Relaxed surfaces of LiScTe2 (R-3m)

Miller indices refer to the conventional cell with roughly a = 4.1 Å, c = 20.9 Å. A slab's termination, or an adsorbate's site, needn't be the most stable one. Unless it was free, the lattice is the bulk crystal's, which may come from another functional.

A (0001) slab (4 Li, 4 Sc and 8 Te atoms), relaxed in r2SCAN:
16
Lattice="4.1664 0 0 0 7.2165 0 0 0 28.8592" pbc="T T F"
Li 0 0.042 8.223
Te 2.083 5.964 9.237
Te 0 2.46 9.251
Sc 2.083 1.229 10.904
Sc 0 4.789 10.976
Te 0 0 12.612
Te 2.083 3.609 12.641
Li 2.083 6.057 14.388
Li 0 2.362 14.471
Te 2.083 1.203 16.247
Te 0 4.81 16.218
Sc 2.083 3.631 17.884
Sc 0 7.19 17.955
Te 0 2.455 19.623
Te 2.083 5.959 19.608
Li 2.083 1.161 20.636

A (0001) slab (2 Li, 2 Sc and 4 Te atoms), relaxed in r2SCAN with the first 4 atoms held:
8
Lattice="4.1664 0 0 -2.0832 3.6082 0 0 0 27.0558" pbc="T T F"
Sc 2.083 1.203 10.94
Te 0 0 12.626
Li 0 2.405 14.43
Te 2.083 1.203 16.233
Li 0 0 8.154
Te 0 2.405 9.109
Sc 0 0 18.007
Te 0 2.405 19.62

A (10-14) slab (5 Li, 5 Sc and 10 Te atoms), relaxed in r2SCAN:
20
Lattice="4.1664 0 0 0 8.477 0 0 0 26.8498" pbc="T T F"
Te 0 4.571 7.204
Te 0 0.099 7.451
Li 2.083 2.486 7.601
Sc 2.083 6.514 7.709
Li 0 4.399 10.073
Sc 0 0.193 10.398
Te 2.083 2.251 10.469
Te 2.083 6.549 10.51
Te 0 0.133 13.341
Sc 2.083 2.191 13.425
Li 2.083 6.429 13.425
Te 0 4.248 13.509
Te 2.083 6.31 16.34
Te 2.083 2.131 16.381
Sc 0 4.188 16.452
Li 0 8.46 16.776
Sc 2.083 6.344 19.141
Li 2.083 1.896 19.248
Te 0 4.282 19.399
Te 0 8.287 19.646

A (10-17) slab (14 Li, 14 Sc and 28 Te atoms), relaxed in r2SCAN with the first 26 atoms held:
56
Lattice="8.3329 0 0 -2.0832 10.9361 0 0 0 31.0199" pbc="T T F"
Li 0 5.556 12.056
Li 4.166 5.556 12.056
Te 2.083 3.479 12.676
Te 6.25 3.479 12.676
Sc 0 1.477 13.207
Sc 4.166 1.477 13.207
Te 0 10.41 13.738
Te 4.166 10.41 13.738
Li 2.083 8.334 14.359
Li 6.25 8.334 14.359
Te 0 6.257 14.979
Te 4.166 6.257 14.979
Sc 2.083 4.254 15.51
Sc 6.25 4.254 15.51
Te 0 2.252 16.041
Te 4.166 2.252 16.041
Li 2.083 0.175 16.661
Li 6.25 0.175 16.661
Te 2.083 9.034 17.282
Te 6.25 9.034 17.282
Sc 0 7.032 17.813
Sc 4.166 7.032 17.813
Te 2.083 5.03 18.343
Te 6.25 5.03 18.343
Li 0 2.953 18.964
Li 4.166 2.953 18.964
Li 6.248 10.302 7.976
Te 0.027 8.675 8.083
Te 4.139 8.673 8.087
Sc 2.076 6.783 8.933
Sc 6.254 6.809 8.936
Te -0.001 4.813 9.04
Te 4.165 4.828 9.018
Li 2.127 3.032 9.881
Li 6.2 3.026 9.885
Te 0 0.746 10.322
Te 4.166 0.73 10.35
Sc 0.027 9.688 10.861
Sc 4.139 9.686 10.858
Te 2.083 7.68 11.579
Te 6.25 7.703 11.582
Te 2.083 0.806 19.438
Te 6.25 0.828 19.441
Sc 2.11 9.758 20.162
Sc 6.223 9.757 20.159
Te 0 7.763 20.698
Te 4.167 7.779 20.67
Li 2.132 5.483 21.135
Li 6.206 5.477 21.139
Te 0.001 3.696 21.98
Te 4.168 3.681 22.002
Sc 2.079 1.699 22.084
Sc 6.257 1.726 22.087
Te 2.11 10.772 22.933
Te 6.223 10.77 22.937
Li 0.002 9.143 23.044

A (1 0 -1 10) slab (7 Li, 7 Sc and 14 Te atoms), relaxed in r2SCAN with the first 10 atoms held:
28
Lattice="4.1664 0 0 0 13.9059 0 0 0 27.476" pbc="T T F"
Li 0 0 11.927
Sc 2.083 6.953 11.927
Te 0 5.066 12.782
Te 2.083 11.961 12.883
Li 2.083 3.121 13.738
Sc 0 10.074 13.738
Te 2.083 8.187 14.593
Te 0 1.175 14.694
Li 0 6.242 15.549
Sc 2.083 13.195 15.549
Te 0 2.445 7.538
Sc 2.083 0.743 8.605
Li 0 7.3 8.904
Te 0 12.672 9.033
Te 2.083 5.682 9.219
Sc 0 3.776 10.057
Li 2.083 11.2 10.176
Te 2.083 1.995 11.129
Te 0 8.888 11.06
Te 2.083 4.246 16.347
Te 0 11.259 16.416
Li 2.083 8.948 17.3
Sc 0 2.466 17.419
Te 2.083 0.559 18.257
Te 0 7.476 18.443
Li 0 12.848 18.572
Sc 2.083 5.499 18.871
Te 0 3.797 19.938
